Relaxed crystal structures

ThMn4As4 (P2/m), relaxed in r2SCAN:
{"group": "P2/m", "cell": {"a": 7.252, "b": 4.235, "c": 6.93, "beta": 91.61}, "sites": [["Th", "1a", 0, 0, 0], ["Mn", "2m", 0.3407, 0, 0.6321], ["Mn", "2n", 0.8321, 0.5, 0.613], ["As", "2m", 0.3221, 0, 0.268], ["As", "2n", 0.8298, 0.5, 0.2454]]}

Sr2ThMn2As4 (R-3m), relaxed in r2SCAN:
{"group": "R-3m", "cell": {"a": 4.328, "c": 43.47}, "sites": [["Th", "3a", 0, 0, 0], ["Sr", "6c", 0, 0, 0.4166], ["Mn", "6c", 0, 0, 0.1863], ["As", "6c", 0, 0, 0.2954], ["As", "6c", 0, 0, 0.1284]]}

Ba2ThMn2As4 (R-3m), relaxed in r2SCAN:
{"group": "R-3m", "cell": {"a": 4.394, "c": 45.582}, "sites": [["Th", "3a", 0, 0, 0], ["Ba", "6c", 0, 0, 0.4166], ["Mn", "6c", 0, 0, 0.1857], ["As", "6c", 0, 0, 0.2978], ["As", "6c", 0, 0, 0.1305]]}

ThMn2SiAs4 (I-42m), relaxed in r2SCAN:
{"group": "I-42m", "cell": {"a": 6.844, "c": 7.478}, "sites": [["Th", "2a", 0, 0, 0], ["Si", "2b", 0, 0, 0.5], ["Mn", "4d", 0, 0.5, 0.25], ["As", "8i", 0.2017, 0.2017, 0.3271]]}

Mn2ThSe4 (I422), relaxed in r2SCAN:
{"group": "I422", "cell": {"a": 7.26, "c": 6.409}, "sites": [["Th", "2a", 0, 0, 0], ["Mn", "4c", 0, 0.5, 0], ["Se", "8j", 0.1872, 0.6872, 0.25]]}

Ba2ThMn2As4 (C2/m), relaxed in r2SCAN:
{"group": "C2/m", "cell": {"a": 15.772, "b": 4.273, "c": 7.817, "beta": 109.99}, "sites": [["Th", "2a", 0, 0, 0], ["Ba", "4i", 0.8679, 0, 0.4362], ["Mn", "4i", 0.3173, 0, 0.0129], ["As", "4i", 0.205, 0, 0.1861], ["As", "4i", 0.4773, 0, 0.245]]}

Ba2ThMn2As4 (C2/m), relaxed in HSE06:
{"group": "C2/m", "cell": {"a": 15.792, "b": 4.294, "c": 7.806, "beta": 109.66}, "sites": [["Th", "2a", 0, 0, 0], ["Ba", "4i", 0.8683, 0, 0.4359], ["Mn", "4i", 0.3191, 0, 0.0114], ["As", "4i", 0.2046, 0, 0.1906], ["As", "4i", 0.4797, 0, 0.2466]]}

Sr2ThMn2As4 (C2/m), relaxed in r2SCAN:
{"group": "C2/m", "cell": {"a": 15.508, "b": 4.195, "c": 7.575, "beta": 110.78}, "sites": [["Th", "2a", 0, 0, 0], ["Sr", "4i", 0.8682, 0, 0.4369], ["Mn", "4i", 0.3167, 0, 0.0125], ["As", "4i", 0.2085, 0, 0.2009], ["As", "4i", 0.4787, 0, 0.2564]]}

Ba2ThMn2Sb4 (C2/m), relaxed in r2SCAN:
{"group": "C2/m", "cell": {"a": 16.713, "b": 4.538, "c": 8.284, "beta": 110.21}, "sites": [["Th", "2a", 0, 0, 0], ["Ba", "4i", 0.8683, 0, 0.433], ["Mn", "4i", 0.3175, 0, 0.0135], ["Sb", "4i", 0.2049, 0, 0.1941], ["Sb", "4i", 0.4807, 0, 0.2515]]}

Tl2Mn2ThSe5 (C2/m), relaxed in r2SCAN:
{"group": "C2/m", "cell": {"a": 14.916, "b": 4.273, "c": 10.424, "beta": 118.48}, "sites": [["Th", "2a", 0, 0, 0], ["Tl", "4i", 0.1715, 0, 0.7048], ["Mn", "4i", 0.5601, 0, 0.3189], ["Se", "4i", 0.1499, 0, 0.3114], ["Se", "4i", 0.6043, 0, 0.9318], ["Se", "2d", 0, 0.5, 0.5]]}
